Relaxed structures from a DFT study of gaseous MoO(OH); name: hydroxooxomolybdenum

They can include metastable forms and fragments. An ion may have rearranged or come apart. Learned potentials proposed many of the starting structures.

The neutral form of MoO(OH) (1 H, 1 Mo and 2 O atoms, quartet), relaxed in ωB97X-D3(BJ):
4
pbc="F F F"
Mo -0.388 -0.268 -0.77
O -0.55 0.936 -1.919
O 0.259 -0.566 0.983
H 0.679 -0.102 1.706

The anion of MoO(OH) (1 H, 1 Mo and 2 O atoms, charge -1, triplet), relaxed in ωB97X-D3(BJ):
4
pbc="F F F"
Mo -0.377 -0.273 -0.768
O -0.562 0.967 -1.916
O 0.27 -0.642 1.023
H 0.668 -0.052 1.661
